Relaxed structures: Ca2MnN3

Films of Ca2MnN3 with (001) faces were cut to different thicknesses. Each has the bulk's composition, and bare surfaces. Indices refer to the conventional cell of the ordered crystal (P-1). The in-plane lattice was held at the bulk's, and all atoms relaxed.

Ca2MnN3 (P-1), spin-polarized, relaxed in r2SCAN (doubtful):
{"group": "P-1", "cell": {"a": 5.408, "b": 5.691, "c": 6.262, "alpha": 73.42, "beta": 69.0, "gamma": 64.19}, "sites": [["Ca", "2i", 0.0831, 0.1911, 0.1629], ["Ca", "2i", 0.3436, 0.556, 0.2998], ["Mn", "2i", 0.3563, 0.059, 0.6833], ["N", "2i", 0.1264, 0.3723, 0.7413], ["N", "2i", 0.3038, 0.9108, 0.4853], ["N", "2i", 0.3864, 0.8313, 0.9231]]}

The (001) surface of Ca2MnN3 (P-1), 5.8 Å film, spin-polarized, relaxed in PBEsol:
12
Lattice="5.635 -0.0004 0 -2.2673 4.7858 0 0 0 17.8804" pbc="T T F"
N 0.206 1.895 6.577
Ca -0.609 4.161 7.088
N 3.694 0.162 7.626
Mn -0.566 1.233 7.866
Ca 2.13 2.677 7.931
N 4.359 2.567 8.895
N 0.778 0.611 8.985
Ca 3.007 0.501 9.95
Mn 0.069 1.945 10.014
N 1.443 3.015 10.254
Ca 3.479 3.802 10.792
N 4.931 1.282 11.303

The (001) surface of Ca2MnN3 (P-1), 5.8 Å film, spin-polarized, relaxed in r2SCAN:
12
Lattice="5.6909 -0.0385 0 -2.3221 4.8846 0 0 0 17.8804" pbc="T T F"
N 0.149 1.964 6.565
Ca -0.63 4.242 7.102
N 3.778 0.097 7.614
Mn -0.583 1.271 7.854
Ca 2.116 2.706 7.93
N 4.37 2.539 8.914
N 0.796 0.659 8.966
Ca 3.05 0.493 9.95
Mn 0.059 1.965 10.026
N 1.389 3.102 10.267
Ca 3.475 3.841 10.779
N 5.018 1.235 11.315

The (001) surface of Ca2MnN3 (P-1), 11.5 Å film, spin-polarized, relaxed in PBEsol:
24
Lattice="5.635 -0.0004 0 -2.2673 4.7858 0 0 0 23.6385" pbc="T T F"
N 0.199 1.905 6.563
Ca -0.603 4.181 7.093
N 3.706 0.162 7.616
Mn -0.585 1.246 7.842
Ca 2.145 2.695 7.974
N 4.38 2.601 8.866
N 0.751 0.641 8.982
Mn 0.067 1.983 9.972
Ca 2.974 0.523 10.115
N 1.452 2.975 10.322
Ca 3.588 3.864 10.92
N 4.915 1.448 11.37
N 1.992 0.122 12.268
Ca 1.051 2.491 12.718
N 3.188 3.38 13.317
Ca 3.933 1.046 13.524
Mn -1.063 4.372 13.667
N 0.522 0.929 14.656
N 0.26 3.755 14.772
Ca 2.495 3.661 15.664
Mn 1.857 0.324 15.797
N 3.201 1.408 16.022
Ca -0.392 2.175 16.546
N -1.195 4.451 17.075

The (001) surface of Ca2MnN3 (P-1), 11.5 Å film, spin-polarized, relaxed in r2SCAN:
24
Lattice="5.6909 -0.0385 0 -2.3221 4.8846 0 0 0 23.6385" pbc="T T F"
N 0.169 1.948 6.546
Ca -0.62 4.265 7.094
N 3.766 0.116 7.613
Mn -0.591 1.281 7.826
Ca 2.147 2.732 7.957
N 4.404 2.593 8.868
N 0.754 0.673 8.978
Mn 0.054 2.016 9.973
Ca 3.012 0.513 10.094
N 1.416 3.037 10.324
Ca 3.597 3.906 10.895
N 4.969 1.423 11.364
N 1.996 0.127 12.274
Ca 1.046 2.528 12.743
N 3.227 3.398 13.314
Ca 3.953 1.038 13.545
Mn -1.102 4.457 13.666
N 0.52 0.916 14.66
N 0.239 3.842 14.77
Ca 2.496 3.703 15.682
Mn 1.865 0.308 15.812
N 3.199 1.434 16.025
Ca -0.428 2.208 16.544
N -1.218 4.526 17.092

The (001) surface of Ca2MnN3 (P-1), 17.3 Å film, spin-polarized, relaxed in PBEsol:
36
Lattice="5.635 -0.0004 0 -2.2673 4.7858 0 0 0 29.3965" pbc="T T F"
N 0.203 1.911 6.559
Ca -0.597 4.182 7.095
N 3.72 0.158 7.609
Mn -0.58 1.246 7.837
Ca 2.148 2.692 7.972
N 4.387 2.6 8.863
N 0.759 0.649 8.979
Mn 0.075 1.991 9.972
Ca 2.983 0.532 10.128
N 1.457 2.982 10.318
Ca 3.598 3.874 10.907
N 4.925 1.46 11.374
N 2.008 0.108 12.265
Ca 1.053 2.521 12.715
N 3.184 3.395 13.293
Ca 3.95 1.06 13.534
Mn -1.085 4.376 13.656
N 0.568 0.971 14.612
N 0.206 3.777 14.784
Mn 1.86 0.372 15.741
Ca 2.46 3.687 15.863
N 3.225 1.352 16.104
Ca -0.279 2.227 16.681
N -1.234 4.64 17.131
N 1.484 3.287 18.022
Ca 2.812 0.873 18.49
N -0.682 1.766 19.078
Ca 3.427 4.215 19.269
Mn 0.7 2.757 19.425
N 0.016 4.099 20.417
N 2.023 2.148 20.534
Ca 4.261 2.055 21.425
Mn 1.354 3.502 21.559
N 2.689 4.589 21.787
Ca 1.371 0.566 22.301
N 0.572 2.837 22.837

The (001) surface of Ca2MnN3 (P-1), 17.3 Å film, spin-polarized, relaxed in r2SCAN (doubtful):
36
Lattice="5.6909 -0.0385 0 -2.3221 4.8846 0 0 0 29.3965" pbc="T T F"
N 0.177 1.95 6.537
Ca -0.611 4.264 7.086
N 3.777 0.115 7.604
Mn -0.582 1.28 7.817
Ca 2.155 2.73 7.945
N 4.414 2.591 8.861
N 0.765 0.675 8.969
Mn 0.064 2.016 9.966
Ca 3.022 0.515 10.087
N 1.427 3.036 10.313
Ca 3.607 3.906 10.876
N 4.984 1.425 11.359
N 2.011 0.108 12.258
Ca 1.059 2.553 12.741
N 3.226 3.404 13.302
Ca 3.983 1.047 13.547
Mn -1.111 4.458 13.641
N 0.546 0.959 14.612
N 0.204 3.866 14.784
Mn 1.861 0.368 15.755
Ca 2.458 3.74 15.85
N 3.215 1.383 16.094
Ca -0.309 2.273 16.655
N -1.261 4.717 17.138
N 1.457 3.362 18.038
Ca 2.834 0.881 18.52
N -0.677 1.789 19.083
Ca 3.419 4.272 19.309
Mn 0.686 2.809 19.431
N -0.014 4.151 20.428
N 2.027 2.196 20.536
Ca 4.286 2.057 21.451
Mn 1.332 3.545 21.579
N 2.664 4.672 21.792
Ca 1.361 0.561 22.31
N 0.573 2.876 22.859
